Relaxed structures: amorphous SiO2/HfO2 with an oxide layer of 75% Ga and 25% Po

Each slab has the added oxide between SiO2 below and HfO2 above. Learned potentials melted, quenched and relaxed it. DFT then relaxed only its middle, for up to 12 steps.

A slab (Ga6Hf24O109Po2Si24), relaxed in r2SCAN:
165
Lattice="10.5 0 0 0 10.5 0 0 0 29" pbc="T T F"
O 3.56 4.599 5.291
O 1.228 3.155 5.494
O 6.222 5.467 5.545
O 5.62 2.829 5.617
O 1.014 5.761 5.644
O 0.452 0.403 5.888
Si 5.069 4.354 5.937
Si 2.032 4.522 5.943
O 6.392 0.08 6.002
O 8.871 6.285 5.959
O 6.923 8.059 6.066
O 0.21 8.219 6.149
Si 7.275 6.494 6.3
Si 10.4 6.647 6.445
Si 0.953 1.858 6.455
Si 6.131 1.59 6.569
Si 10.399 9.663 6.821
Si 7.186 9.444 6.881
O 8.786 9.761 6.991
O 2.431 1.623 7.064
O 7.603 1.926 7.128
O 10.278 2.245 7.509
O 4.848 4.446 7.544
O 2.263 4.556 7.555
O 5.017 1.381 7.722
O 8.531 4.134 7.884
O 7.056 6.276 7.891
Si 8.781 2.547 8.016
O 0.083 6.417 8.055
Si 3.51 1.493 8.256
O 0.661 9.747 8.267
O 6.623 9.384 8.416
Si 3.548 4.322 8.513
Si 7.683 5.137 8.822
O 3.064 0.186 9.066
O 3.448 2.837 9.161
O 8.586 2.15 9.548
Si 1.662 9.984 9.474
Si 10.229 6.323 9.584
O 3.547 5.36 9.733
O 6.561 4.578 9.846
O 8.771 5.723 9.858
O 10.201 7.833 10.038
O 2.176 8.559 10.025
Si 6.935 9.522 10.074
O 6.745 0.587 10.437
O 0.885 0.451 10.534
O 0.779 5.49 10.458
O 8.402 9.24 10.763
Si 7.82 1.694 10.905
O 0.286 3.031 10.937
O 5.762 8.723 10.901
Si 3.483 5.306 11.351
Si 0.186 1.53 11.545
Si 6.475 4.367 11.482
Si 9.641 8.345 11.453
O 6.888 2.79 11.631
Si 0.776 4.393 11.642
Si 2.193 8.215 11.603
O 9.107 1.237 11.836
O 4.905 4.723 11.858
O 2.884 6.747 11.851
O 2.395 4.231 11.982
O 0.697 8.623 12.156
O 3.378 9.21 12.183
Si 5.032 8.882 12.361
O 7.377 5.17 12.485
O 8.957 7.393 12.478
Po 3.18 1.285 12.797
O 1.12 1.575 12.873
O 10.471 4.825 12.966
O 5.429 10.282 13.082
Ga 8.872 5.787 13.257
O 5.258 7.603 13.307
O 4.653 2.21 14.138
O 2.891 0.396 14.449
Hf 4.924 0.155 15.033
O 8.434 8.678 14.972
O 8.773 6.021 15.076
O 2.388 6.78 15.05
O 7.386 3.536 15.174
O 4.568 4.983 15.221
Hf 4.938 6.99 15.195
Po 1.943 4.772 15.285
O 4.125 8.922 15.428
Hf 5.536 3.301 15.646
O 6.84 0.627 15.732
Ga 8.48 10.267 15.779
O 10.088 0.494 15.916
Si 8.228 7.343 15.865
O 6.622 7.175 16.11
O 0.147 4.58 16.222
Ga 8.783 3.852 16.257
Ga 2.541 8.14 16.38
O 4.563 1.328 16.696
O 2.656 4.441 17.113
O 4.037 7.322 17.216
O 9.037 7.504 17.316
O 1.904 9.562 17.356
O 8.807 2.28 17.482
O 5.938 3.139 17.644
O 1.514 6.954 17.649
O 1.653 1.666 17.767
O 8.543 4.85 17.774
Hf 10.321 0.706 17.852
Hf 6.633 1.011 17.864
O 8.231 10.174 17.85
Hf 10.241 5.93 18.011
Hf 3.355 0.431 18.141
Ga 3.407 5.8 18.276
O 5.4 9.992 18.269
O 5.276 5.87 18.705
Hf 5.085 8.075 19.106
Ga 8.675 8.6 19.062
O 10.357 9.533 19.085
O 0.147 4.343 19.193
Hf 1.584 8.371 19.238
Hf 1.767 3.081 19.259
Hf 8.693 3.354 19.306
Hf 5.457 4.034 19.44
O 3.305 4.331 19.495
O 7.027 7.873 19.451
O 3.317 9.442 19.469
O 7.095 1.792 19.634
O 3.404 1.713 19.653
O 10.358 1.855 19.667
O 3.24 7.023 19.719
O 10.386 7.041 19.677
O 7.215 4.499 19.977
O 1.691 2.964 21.338
O 5.194 2.967 21.335
O 8.685 2.97 21.339
O 1.707 8.213 21.331
O 5.2 8.216 21.331
O 8.693 8.218 21.338
O 1.696 0.438 21.527
O 5.2 0.441 21.526
O 8.698 0.44 21.529
O 1.699 5.686 21.531
O 5.199 5.688 21.533
O 8.699 5.692 21.541
Hf 3.448 1.555 21.816
Hf 6.947 1.559 21.818
Hf 10.447 1.554 21.82
Hf 3.451 6.804 21.817
Hf 6.948 6.807 21.823
Hf 10.452 6.801 21.821
Hf 1.697 4.218 22.923
Hf 5.196 4.218 22.923
Hf 8.695 4.219 22.928
Hf 1.702 9.466 22.916
Hf 5.2 9.469 22.916
Hf 8.699 9.47 22.921
O 3.449 0.117 23.341
O 6.951 0.119 23.343
O 10.449 0.113 23.346
O 3.446 2.924 23.29
O 6.94 2.926 23.296
O 10.441 2.922 23.294
O 3.445 5.367 23.349
O 3.455 8.175 23.289
O 6.945 8.177 23.295
O 10.456 8.172 23.288
O 6.946 5.369 23.353
O 10.451 5.364 23.353

A slab (Ga6Hf24O109Po2Si24), relaxed in r2SCAN:
165
Lattice="10.5 0 0 0 10.5 0 0 0 29" pbc="T T F"
O 8.038 7.598 5.354
O 1.297 8.131 5.44
O 9.515 9.741 5.377
O 1.598 0.231 5.604
O 1.614 5.299 5.557
O 8.597 4.931 5.74
O 6.602 9.758 5.833
O 2.584 2.646 5.854
Si 0.568 9.525 5.937
Si 8.099 9.102 5.984
O 4.185 0.449 6.315
Si 8.619 6.443 6.318
Si 1.216 6.733 6.28
Si 2.69 1.112 6.437
O 0.085 3.268 6.352
Si 1.607 3.85 6.362
O 10.165 6.702 6.72
Si 9.147 3.828 6.815
O 7.977 2.748 6.981
Si 5.559 10.349 6.973
O 2.138 6.81 7.615
O 8.351 9.051 7.596
O 0.426 9.484 7.564
O 6.371 1.012 7.72
O 7.773 6.522 7.691
O 2.039 4.202 7.88
O 2.243 1.185 8.006
O 9.152 0.88 8.181
Si 7.746 1.691 8.177
O 5.19 9.317 8.205
O 9.245 4.48 8.324
Si 9.56 9.828 8.351
Si 2.451 5.575 8.628
O 4.389 2.956 8.817
Si 8.066 5.465 8.871
O 4.051 5.562 8.874
O 6.657 4.666 8.951
Si 3.227 1.836 9.208
Si 5.078 4.37 9.355
O 7.445 2.199 9.673
O 4.017 0.572 9.826
Si 5.045 9.818 9.776
O 1.546 5.612 9.922
O 9.664 9.409 9.898
O 8.595 6.137 10.221
O 2.282 2.46 10.383
O 6.466 10.352 10.433
O 4.421 8.615 10.656
Si 7.136 1.258 10.972
O 5.046 4.283 10.983
O 0.887 7.713 11.024
Si 10.199 8.703 11.228
Si 1.493 6.11 11.469
O 8.538 1.177 11.726
Si 8.966 6.222 11.778
O 6.055 2.003 11.911
Si 2.215 3.034 11.9
O 2.912 6.782 11.974
O 1.977 4.583 12.137
O 8.954 7.876 12.061
Si 3.846 8.072 12.088
Si 5.148 3.283 12.243
O 10.454 5.769 12.208
O 10.383 9.825 12.414
Ga 10.067 1.163 12.615
O 7.881 5.37 12.569
O 0.913 2.349 12.663
O 3.66 2.72 12.652
O 3.025 9.288 12.827
O 5.087 7.707 13.062
O 5.8 4.067 13.525
O 7.257 9.792 13.538
Ga 8.914 9.282 13.617
Si 7.233 4.766 13.931
Ga 5.773 8.999 14.063
O 9.487 0.715 14.407
Si 2.991 9.792 14.369
O 1.918 0.499 14.509
O 8.258 3.629 14.514
Po 0.477 4.049 14.671
O 4.521 10.286 14.739
O 7.164 6.029 14.914
O 10.029 8.666 14.973
O 2.407 4.191 15.096
Ga 0.422 10.371 15.338
O 2.514 8.661 15.441
O 6.364 1.659 15.516
Hf 8.269 1.996 15.795
Po 4.014 3.015 15.783
O 6.101 8.658 15.911
O 0.032 2.508 15.984
O 0.172 5.574 16.073
Ga 9.976 7.327 16.225
O 5.071 4.624 16.259
Ga 6.743 7.024 16.336
Hf 5.794 0.065 16.655
O 8.064 0.315 16.968
O 8.412 7.313 17.136
O 0.934 10.37 17.101
O 2.69 2.911 17.415
O 7.992 3.29 17.455
Hf 2.292 8.665 17.459
O 3.881 10.1 17.561
O 5.126 2.426 17.672
O 2.953 6.69 17.669
O 0.562 7.614 17.66
Hf 1.004 1.771 17.937
Hf 6.17 4.185 17.941
O 6.266 6.273 17.939
Hf 1.029 5.556 18.166
O 0.293 3.626 18.401
O 6.217 10.226 18.554
O 9.788 1.357 18.89
Hf 8.155 0.018 19.026
O 9.795 5.742 19.086
Hf 8.098 6.713 19.113
Hf 3.735 2.78 19.33
Hf 8.975 3.263 19.291
O 4.748 4.604 19.318
Hf 3.99 6.538 19.367
O 2.599 8.63 19.522
O 2.047 1.594 19.641
Hf 4.409 9.917 19.55
O 7.437 4.769 19.659
O 2.213 5.181 19.723
O 5.159 8.082 19.689
O 7.935 8.579 19.706
O 7.514 1.738 19.775
O 4.75 1.362 20.012
O 3.394 3.24 21.378
O 8.646 3.24 21.382
O 3.397 6.74 21.375
O 8.649 6.739 21.381
O 3.397 10.24 21.376
O 8.647 10.24 21.38
O 0.867 3.241 21.573
O 6.117 3.238 21.572
O 0.868 6.741 21.572
O 6.121 6.739 21.572
O 0.868 10.24 21.569
O 6.119 10.24 21.573
Hf 1.983 1.491 21.86
Hf 7.234 1.49 21.865
Hf 1.982 4.992 21.859
Hf 7.234 4.988 21.863
Hf 1.984 8.49 21.857
Hf 7.235 8.49 21.862
Hf 4.646 3.238 22.963
Hf 9.897 3.239 22.966
Hf 4.647 6.739 22.959
Hf 9.898 6.74 22.965
Hf 4.647 10.238 22.962
Hf 9.9 10.239 22.963
O 3.352 1.492 23.334
O 8.603 1.492 23.34
O 3.35 4.994 23.333
O 8.601 4.991 23.339
O 3.352 8.493 23.332
O 8.603 8.492 23.338
O 0.545 1.488 23.386
O 5.794 1.489 23.39
O 0.544 4.99 23.387
O 5.792 4.988 23.385
O 0.545 8.49 23.385
O 5.794 8.488 23.385

A slab (Ga6Hf24O109Po2Si24), relaxed in r2SCAN:
165
Lattice="10.5 0 0 0 10.5 0 0 0 29" pbc="T T F"
O 3.55 8.438 5.347
O 6.117 7.909 5.409
O 0.806 8.001 5.541
O 8.722 7.001 5.58
O 2.307 5.9 5.788
O 5.354 0.035 6.006
O 6.654 5.325 6.049
Si 2.321 7.546 5.969
Si 4.986 8.916 6.034
Si 7.18 6.887 6.139
O 6.625 2.439 6.411
Si 10.06 7.42 6.446
Si 6.469 0.862 6.931
O 7.717 10.283 6.875
O 0.992 3.598 6.982
Si 6.401 3.985 6.992
Si 1.484 5.181 7.037
O 0.138 6.085 7.206
O 9.618 8.591 7.497
O 4.889 4.062 7.561
O 7.299 7.582 7.625
O 2.421 7.739 7.584
O 4.834 8.659 7.64
Si 8.091 9.01 7.862
O 7.447 4.266 8.191
Si 1.266 2.675 8.317
O 2.571 5.163 8.263
O 0.709 1.144 8.429
Si 3.432 8.661 8.434
O 2.777 10.134 8.427
O 2.889 2.609 8.508
O 6.251 1.048 8.556
Si 3.678 4.028 8.628
Si 1.555 0.132 9.406
O 7.786 9.534 9.357
O 0.774 3.505 9.615
Si 7.717 4.505 9.748
Si 6.778 0.209 9.845
O 3.625 8.043 9.929
O 0.583 9.469 9.887
O 8.316 6 9.961
O 3.953 4.246 10.165
O 8.812 3.461 10.314
O 5.475 10.079 10.567
O 6.439 4.154 10.658
O 2.108 0.884 10.776
Si 10.295 3.768 10.828
O 7.559 1.05 11.011
Si 5.045 4.661 11.242
O 10.451 5.332 11.309
O 5.104 6.273 11.316
Si 9.141 6.373 11.326
Si 3.952 7.401 11.366
O 9.457 7.891 11.525
Ga 0.096 9.259 11.611
O 2.581 6.755 11.957
O 0.142 2.865 12.123
Si 5.179 9.942 12.156
Si 2.386 0.439 12.334
O 4.543 8.476 12.441
O 9.508 0.093 12.533
Si 7.915 0.539 12.524
O 8.142 5.83 12.481
O 4.013 0.482 12.56
O 4.405 4.027 12.595
O 1.659 9.503 12.569
O 6.612 10.127 12.92
Po 1.851 5.522 13.34
O 1.815 1.431 13.509
O 6.646 3.884 13.477
O 0.304 6.692 13.641
O 8.075 1.641 13.739
Si 7.884 4.846 13.687
Po 10.352 2.008 13.913
Si 5.05 3.725 14.098
O 9.218 4.027 14.194
O 3.403 3.486 14.805
O 5.468 2.297 14.926
O 2.88 6.367 14.913
O 8.853 8.675 14.943
O 5.143 5.085 15.014
O 7.745 5.717 15.074
Ga 10.366 7.712 15.076
O 3.681 10.255 15.331
Ga 7.164 1.792 15.446
Hf 3.467 8.397 15.634
O 7.058 0.048 15.847
O 0.471 3.721 15.914
O 1.341 8.43 15.914
Hf 3.7 1.654 15.996
Ga 6.198 6.031 16.138
Si 8.401 9.716 16.082
Hf 9.224 4.726 16.23
Ga 3.513 4.924 16.157
O 5.509 7.817 16.168
O 9.613 0.319 16.252
O 10.207 6.478 16.492
O 1.805 1.485 16.833
O 8.04 2.819 16.784
O 3.225 3.388 17.339
Ga 0.505 0.423 17.434
O 4.733 5.687 17.389
O 3.087 8.388 17.542
O 8.133 8.882 17.51
O 4.728 1.453 17.64
O 7.507 5.927 17.562
O 2.087 5.583 17.659
Hf 1.205 3.433 17.779
Hf 1.155 7.398 17.842
Hf 6.207 7.973 18.138
O 9.831 4.396 18.228
O 0.397 9.423 18.444
O 10.453 1.9 18.54
O 5.454 9.629 18.693
Hf 8.535 2.28 18.818
O 10.065 7.148 19.142
Hf 3.854 2.367 19.189
Hf 3.748 5.574 19.181
Hf 8.608 5.698 19.231
Hf 9.107 9.042 19.297
Hf 3.661 9.141 19.322
O 8.137 0.425 19.491
O 4.885 7.257 19.46
O 2.224 3.744 19.65
O 4.872 3.965 19.569
O 2.79 0.444 19.667
O 7.753 3.877 19.727
O 2.304 7.398 19.692
O 7.615 7.547 19.704
O 8.849 2.149 21.36
O 3.6 2.152 21.361
O 3.601 5.641 21.36
O 8.849 5.646 21.359
O 3.603 9.142 21.355
O 8.855 9.144 21.359
O 6.326 9.143 21.548
O 1.07 2.144 21.55
O 6.32 2.146 21.554
O 1.071 5.643 21.551
O 6.322 5.644 21.556
O 1.075 9.145 21.558
Hf 2.187 0.396 21.84
Hf 7.438 0.396 21.836
Hf 2.19 3.895 21.842
Hf 7.439 3.895 21.842
Hf 2.19 7.393 21.838
Hf 7.442 7.394 21.841
Hf 4.852 2.144 22.946
Hf 10.101 2.145 22.944
Hf 4.852 5.643 22.947
Hf 10.103 5.644 22.945
Hf 4.855 9.142 22.939
Hf 10.102 9.143 22.947
O 3.555 0.397 23.311
O 8.803 0.398 23.312
O 3.557 3.902 23.32
O 8.807 3.902 23.317
O 3.559 7.395 23.31
O 8.809 7.396 23.317
O 0.746 0.396 23.369
O 5.997 0.391 23.361
O 0.75 3.892 23.368
O 6.001 3.891 23.371
O 0.752 7.392 23.367
O 6.002 7.396 23.368

A slab (Ga6Hf24O109Po2Si24), relaxed in r2SCAN:
165
Lattice="10.5 0 0 0 10.5 0 0 0 29" pbc="T T F"
O 10.174 3.996 5.369
O 0.719 6.55 5.436
O 10.313 9.225 5.529
O 7.575 3.194 5.67
O 2.319 4.42 5.747
O 6.128 1.006 5.846
O 9.475 1.37 5.76
O 4.923 3.544 6.021
Si 0.816 5 6.001
Si 9.132 2.937 6.077
Si 0.765 8.012 6.14
O 2.261 8.677 6.2
Si 6.217 2.586 6.348
O 4.152 6.164 6.289
Si 10.264 0.127 6.413
O 5.412 8.695 6.423
Si 3.755 4.588 6.52
O 3.888 0.28 6.6
O 1.303 0.606 6.629
Si 5.433 10.312 6.741
Si 2.505 10.096 7.002
Si 4.936 7.294 7.166
O 0.504 5.069 7.599
O 6.242 6.45 7.613
O 9.269 3.171 7.681
O 0.287 7.834 7.684
O 9.679 10.195 7.876
O 6.409 2.52 7.973
O 8.171 8.088 8.034
O 3.454 4.271 8.084
O 6.099 10.469 8.224
Si 9.619 8.668 8.434
Si 9.75 4.507 8.466
O 4.032 7.667 8.47
O 8.523 5.543 8.592
Si 7.463 6.754 8.606
O 2.544 9.824 8.594
Si 6.594 1.3 9.034
Si 3.408 8.777 9.493
Si 3.307 4.172 9.687
O 7.991 1.045 9.788
O 10.341 4.341 9.946
O 6.809 7.132 10.008
O 9.827 8.463 10.037
O 2.17 3.022 10.095
O 5.465 1.477 10.195
O 4.801 4.046 10.326
O 2.617 5.509 10.261
O 4.495 9.568 10.366
O 2.495 8.058 10.602
Si 0.679 3.215 10.742
O 10.097 2.022 10.814
O 7.462 3.263 10.921
Si 8.471 1.937 11.075
Si 4.859 0.371 11.236
Si 2.228 6.645 11.321
Si 6.032 3.928 11.405
Si 9.949 7.78 11.506
O 0.635 6.678 11.623
Si 7.02 6.846 11.557
O 6.453 5.409 11.902
O 8.59 6.957 11.918
O 3.609 1.063 12.013
O 5.968 0.013 12.338
O 0.86 3.72 12.307
O 6.143 7.908 12.388
O 8.347 1.416 12.583
O 3.08 6.391 12.689
O 10.115 8.893 12.653
O 5.446 3.364 12.797
Ga 4.205 2.108 13.335
Ga 6.991 0.788 13.633
O 3.077 3.625 13.937
Si 6.253 8.377 13.911
O 1.868 1.412 14.17
Po 1.081 3.251 14.22
Ga 9.317 8.847 14.235
O 7.501 9.419 14.222
Po 3.825 5.518 14.44
O 4.836 8.978 14.45
O 5.404 1.534 14.617
O 6.62 7.051 14.755
O 2.086 8.889 14.884
O 1.951 5.696 15.249
O 10.046 10.254 15.158
O 7.756 1.534 15.259
O 7.671 4.252 15.345
O 9.67 7.31 15.368
Ga 6.362 2.917 15.525
Si 3.62 9.002 15.481
Hf 1.414 0.243 15.791
O 4.958 4.166 15.876
Hf 7.908 6.046 15.897
Hf 1.101 7.392 16.211
O 3.478 10.403 16.342
O 0.366 1.838 16.393
O 3.607 7.71 16.45
Hf 9.031 0.928 16.529
O 0.818 9.21 17.256
O 6.005 2.249 17.413
O 6.593 6.457 17.389
O 3.388 2.393 17.624
O 8.964 5.504 17.622
Ga 4.656 3.891 17.724
O 8.605 9.76 17.651
O 3.836 5.56 17.841
O 5.523 9.316 17.85
O 8.73 2.483 17.852
Hf 4.687 0.717 17.971
O 1.084 6.592 17.956
Hf 4.828 7.374 18.14
Ga 9.776 3.981 18.263
O 0.979 3.931 18.797
O 0.809 0.733 19.041
O 6.187 4.275 18.97
Hf 10.272 9.569 19.027
Hf 2.138 2.223 19.239
Hf 7.21 2.532 19.203
Hf 2.345 5.667 19.198
Hf 7.564 5.961 19.163
Hf 7.193 9.393 19.235
O 6.264 0.721 19.373
O 3.57 0.735 19.607
O 3.455 7.38 19.617
O 6.274 7.539 19.603
O 8.87 7.815 19.601
O 3.378 3.95 19.75
O 8.801 0.303 19.781
O 8.637 4.137 19.763
O 2.246 2.331 21.329
O 7.496 2.333 21.333
O 2.237 5.817 21.332
O 7.487 5.817 21.334
O 2.244 9.321 21.331
O 7.496 9.321 21.332
O 4.771 2.326 21.526
O 10.02 2.323 21.523
O 4.763 5.825 21.533
O 10.014 5.82 21.528
O 4.766 9.322 21.527
O 10.02 9.318 21.52
Hf 3.655 0.576 21.815
Hf 8.907 0.57 21.814
Hf 3.65 4.074 21.819
Hf 8.897 4.07 21.819
Hf 3.65 7.573 21.819
Hf 8.902 7.569 21.816
Hf 0.987 2.322 22.911
Hf 6.238 2.326 22.916
Hf 0.982 5.818 22.915
Hf 6.234 5.823 22.919
Hf 0.986 9.318 22.911
Hf 6.236 9.323 22.913
O 2.278 0.574 23.28
O 5.09 0.574 23.341
O 7.529 0.575 23.28
O 10.339 0.568 23.338
O 2.274 4.072 23.289
O 5.083 4.074 23.348
O 7.524 4.074 23.294
O 10.332 4.069 23.345
O 2.274 7.571 23.286
O 5.085 7.577 23.349
O 7.526 7.571 23.284
O 10.335 7.571 23.344

A slab (Ga6Hf24O109Po2Si24), relaxed in r2SCAN:
165
Lattice="10.5 0 0 0 10.5 0 0 0 29" pbc="T T F"
O 3.506 0.895 5.228
O 6.03 0.002 5.355
O 0.724 1.404 5.378
O 8.492 1.073 5.456
O 3.828 8.836 5.667
Si 4.524 10.298 5.891
Si 2.151 1.126 6.111
Si 9.848 1.529 6.235
O 1.508 7.546 6.228
Si 7.138 0.727 6.301
O 4.62 3.964 6.34
O 7.426 4.479 6.284
O 1.972 4.996 6.437
O 9.909 5.659 6.518
O 9.697 3.078 6.642
Si 2.565 8.672 6.711
O 1.912 10.171 6.833
O 6.497 2.115 6.871
Si 6.124 3.7 6.943
Si 0.924 6.165 6.902
O 2.488 2.455 7.007
Si 3.104 3.962 7.007
Si 8.919 4.444 6.99
O 4.598 0.019 7.529
O 9.974 0.565 7.548
O 7.571 10.186 7.484
O 3.237 8.404 8.186
Si 8.942 10.105 8.367
O 6.092 4.233 8.486
O 3.309 4.565 8.473
O 0.801 6.593 8.472
O 8.658 4.427 8.609
O 9.435 8.549 8.601
Si 4.135 9.627 8.814
Si 0.013 7.638 9.398
Si 7.298 4.597 9.514
O 3.006 0.013 9.628
O 9.094 0.323 9.835
O 5.155 9.064 9.913
Si 3.026 4.619 10.052
O 7.345 6.14 10.071
O 1.13 8.566 10.07
O 2.317 6.021 10.427
O 2.091 3.388 10.577
O 9.839 6.829 10.642
Si 2.036 9.753 10.677
O 7.183 3.642 10.826
O 4.403 4.628 10.91
Si 9.903 0.811 11.177
O 0.939 0.22 11.326
O 10.253 2.422 11.342
Si 8.332 6.609 11.306
Si 4.731 8.681 11.465
O 5.038 7.108 11.694
O 3.093 8.951 11.666
Si 1.062 3.258 11.827
O 7.965 7.973 12.025
Si 4.675 5.603 12.183
O 8.413 5.331 12.296
Po 1.539 6.538 12.252
O 8.954 0.339 12.364
Si 7.323 4.114 12.406
O 0.644 4.74 12.378
O 5.546 9.565 12.495
O 5.927 4.882 12.938
O 1.79 2.608 13.135
O 3.308 5.806 13.095
Ga 7.065 8.921 13.239
O 7.685 2.895 13.365
Ga 8.425 1.296 13.795
O 0.133 7.099 13.923
O 7.365 10.381 14.465
Si 2.294 2.599 14.657
O 6.551 7.927 14.783
O 2.761 1.112 14.973
O 9.852 1.156 14.962
O 3.345 3.793 15.014
O 8.307 5.554 14.953
Po 10.099 6.306 15.617
O 1.122 3.031 15.77
O 4.618 6.075 15.792
O 4.414 9.117 15.753
Si 10.189 2.244 16.047
Hf 6.889 6.327 15.976
Ga 3.561 7.563 16.127
Hf 6.434 9.647 16.068
O 9.007 3.3 16.221
Si 4.052 4.579 16.23
Ga 3.593 0.258 16.278
O 1.784 7.692 16.302
O 8.67 7.667 16.32
O 5.35 0.807 16.567
O 5.398 3.866 16.674
O 6.484 7.87 17.509
O 3.055 4.78 17.556
O 0.014 1.879 17.666
Ga 5.269 2.35 17.692
O 7.521 5.173 17.732
O 3.347 2.087 17.801
O 2.928 10.028 17.844
O 7.506 10.138 17.773
O 7.056 2.295 18.15
O 10.412 7.211 18.079
O 3.658 7.448 18.101
O 10.45 9.66 18.053
Hf 1.699 3.204 18.245
Hf 8.695 3.364 18.193
O 0.048 4.489 18.174
Hf 1.623 8.357 18.269
Hf 8.756 8.471 18.265
Ga 5.18 8.259 18.773
Hf 10.466 0.524 19.522
Hf 3.377 0.627 19.51
Hf 7.094 0.716 19.497
O 5.173 1.572 19.5
Hf 3.524 5.723 19.523
Hf 6.893 5.64 19.594
Hf 10.372 5.886 19.576
O 1.637 1.727 19.683
O 8.88 1.775 19.68
O 1.754 6.846 19.697
O 8.498 7.007 19.653
O 1.965 4.314 19.944
O 5.194 4.417 19.91
O 5.308 6.862 19.912
O 5.22 9.668 19.878
O 8.671 4.458 20.012
O 1.741 9.642 20.018
O 8.712 9.711 20.005
O 3.488 0.293 21.648
O 6.992 0.294 21.65
O 10.493 0.295 21.644
O 3.479 5.545 21.641
O 6.984 5.544 21.636
O 10.494 5.544 21.64
O 3.491 3.017 21.841
O 6.995 3.019 21.838
O 10.494 3.018 21.843
O 3.487 8.269 21.842
O 6.989 8.268 21.833
O 10.488 8.27 21.836
Hf 1.742 4.135 22.129
Hf 5.241 4.134 22.122
Hf 8.745 4.133 22.125
Hf 1.737 9.386 22.129
Hf 5.239 9.386 22.132
Hf 8.739 9.386 22.128
Hf 3.493 1.548 23.232
Hf 10.493 1.547 23.232
Hf 6.994 1.551 23.232
Hf 3.485 6.796 23.226
Hf 6.986 6.798 23.221
Hf 10.487 6.8 23.226
O 1.74 0.255 23.604
O 5.242 0.256 23.605
O 8.747 0.255 23.602
O 1.738 5.506 23.602
O 5.234 5.505 23.591
O 8.738 5.508 23.592
O 1.744 2.698 23.659
O 5.245 2.698 23.652
O 8.743 2.699 23.659
O 1.734 7.948 23.655
O 5.239 7.945 23.654
O 8.735 7.948 23.653
